Relaxed structures: NiAl(110) on YF3(010) (β-YF3 structure)

The metal film is strained to fit the substrate, and the learned potential PET-MAD placed it. DFT then relaxed the substrate's upper half and the film's two nearest planes, with the rest of the film rigid.

The substrate's slab alone (72 F and 24 Y atoms), relaxed in r2SCAN+rVV10:
96
Lattice="4.3468 6.3644 0 -8.6937 6.3644 0 0 0 32.8723" pbc="T T F"
F -0.607 1.011 5.5
F -1.57 4.194 5.5
F 2.777 4.194 5.5
F -4.954 7.376 5.5
F -0.607 7.376 5.5
F -1.57 10.558 5.5
F -3.895 3.318 6.714
F 0.452 3.318 6.714
F -6.976 6.5 6.714
F -2.629 6.5 6.714
F 1.718 6.5 6.714
F -3.895 9.683 6.714
Y -1.827 2.38 6.757
Y -4.697 5.563 6.757
Y -0.35 5.563 6.757
Y -6.174 8.745 6.757
Y -1.827 8.745 6.757
Y -4.697 11.927 6.757
F -0.559 1.054 8.074
F -1.617 4.236 8.074
F 2.73 4.236 8.074
F -4.906 7.418 8.074
F -0.559 7.418 8.074
F -1.617 10.6 8.074
F -2.703 2.139 8.891
F -3.82 5.321 8.892
F 0.527 5.321 8.892
F -7.05 8.503 8.891
F -2.703 8.503 8.891
F -3.82 11.685 8.892
Y 0.281 0.831 10.19
F -0.378 3.042 10.198
Y -2.457 4.013 10.191
Y 1.89 4.013 10.191
F -6.144 6.225 10.197
F -1.797 6.225 10.197
F 2.55 6.225 10.197
Y -4.066 7.196 10.19
Y 0.281 7.196 10.19
F -4.725 9.407 10.198
F -0.378 9.407 10.198
Y -2.457 10.378 10.191
F -2.687 2.126 11.468
F -3.833 5.308 11.468
F 0.514 5.308 11.468
F -7.034 8.49 11.468
F -2.687 8.49 11.468
F -3.833 11.672 11.468
F -0.514 1.056 12.332
F -1.66 4.239 12.332
F 2.687 4.238 12.332
F -4.861 7.421 12.332
F -0.514 7.421 12.332
F -1.66 10.603 12.332
Y -1.892 2.349 13.607
F -3.97 3.32 13.6
F 0.376 3.32 13.6
Y -4.63 5.531 13.607
Y -0.283 5.531 13.607
F -6.898 6.502 13.6
F -2.551 6.502 13.6
F 1.796 6.502 13.6
Y -6.239 8.713 13.607
Y -1.892 8.713 13.607
F -3.971 9.684 13.6
Y -4.63 11.895 13.607
F -0.529 1.04 14.906
F -1.647 4.222 14.906
F 2.7 4.222 14.906
F -4.876 7.404 14.906
F -0.53 7.404 14.906
F -1.647 10.586 14.906
F -2.733 2.123 15.72
F -3.791 5.306 15.72
F 0.556 5.306 15.72
F -7.08 8.488 15.72
F -2.733 8.488 15.72
F -3.791 11.67 15.72
Y 0.347 0.795 17.037
Y -2.524 3.978 17.036
Y 1.823 3.978 17.036
Y -4 7.16 17.037
Y 0.347 7.16 17.037
Y -2.524 10.342 17.036
F -0.456 3.04 17.08
F -6.068 6.222 17.08
F -1.721 6.222 17.08
F 2.625 6.222 17.08
F -4.803 9.405 17.08
F -0.456 9.405 17.08
F -2.781 2.165 18.293
F -3.743 5.347 18.293
F 0.603 5.347 18.293
F -7.128 8.529 18.293
F -2.781 8.529 18.293
F -3.743 11.711 18.293

The strained film alone (32 Al and 32 Ni atoms), relaxed in r2SCAN+rVV10:
64
Lattice="4.3468 6.3644 0 -8.6937 6.3644 0 0 0 32.8723" pbc="T T F"
Al 1.516 2.385 20.272
Al -0.657 3.977 20.272
Al -2.83 5.568 20.272
Al 3.69 5.568 20.272
Al -5.004 7.159 20.272
Al 1.516 7.159 20.272
Al -0.657 8.75 20.272
Al -2.83 10.341 20.272
Ni -0.657 1.59 20.58
Ni -2.83 3.181 20.58
Ni -5.004 4.772 20.58
Ni 1.517 4.772 20.58
Ni -7.177 6.363 20.58
Ni -0.657 6.363 20.58
Ni -2.83 7.954 20.58
Ni -5.004 9.545 20.58
Al 0.428 0.792 22.544
Al -1.746 2.383 22.544
Ni 0.428 3.178 22.542
Al -3.919 3.974 22.544
Al 2.601 3.974 22.544
Ni -1.746 4.77 22.542
Al -6.092 5.565 22.544
Al 0.428 5.565 22.544
Ni -3.919 6.361 22.542
Ni 2.601 6.361 22.542
Al -1.746 7.156 22.544
Ni -6.092 7.952 22.542
Ni 0.428 7.952 22.542
Al -3.919 8.747 22.544
Ni -1.746 9.543 22.542
Ni -3.919 11.134 22.542
Ni -0.661 1.585 24.623
Al 1.513 2.381 24.623
Ni -2.834 3.176 24.623
Al -0.661 3.972 24.623
Ni -5.007 4.767 24.623
Ni 1.513 4.767 24.623
Al -2.834 5.563 24.623
Al 3.686 5.563 24.623
Ni -7.181 6.358 24.623
Ni -0.661 6.358 24.623
Al -5.007 7.154 24.623
Al 1.513 7.154 24.623
Ni -2.834 7.949 24.623
Al -0.661 8.745 24.623
Ni -5.007 9.541 24.623
Al -2.834 10.336 24.623
Al 0.426 0.79 26.643
Al -1.747 2.381 26.643
Ni 0.426 3.176 26.643
Al -3.921 3.972 26.643
Al 2.6 3.972 26.643
Ni -1.747 4.767 26.643
Al -6.094 5.563 26.643
Al 0.426 5.563 26.643
Ni -3.921 6.358 26.643
Ni 2.6 6.358 26.643
Al -1.747 7.154 26.643
Ni -6.094 7.949 26.643
Ni 0.426 7.949 26.643
Al -3.921 8.745 26.643
Ni -1.747 9.54 26.643
Ni -3.921 11.132 26.643
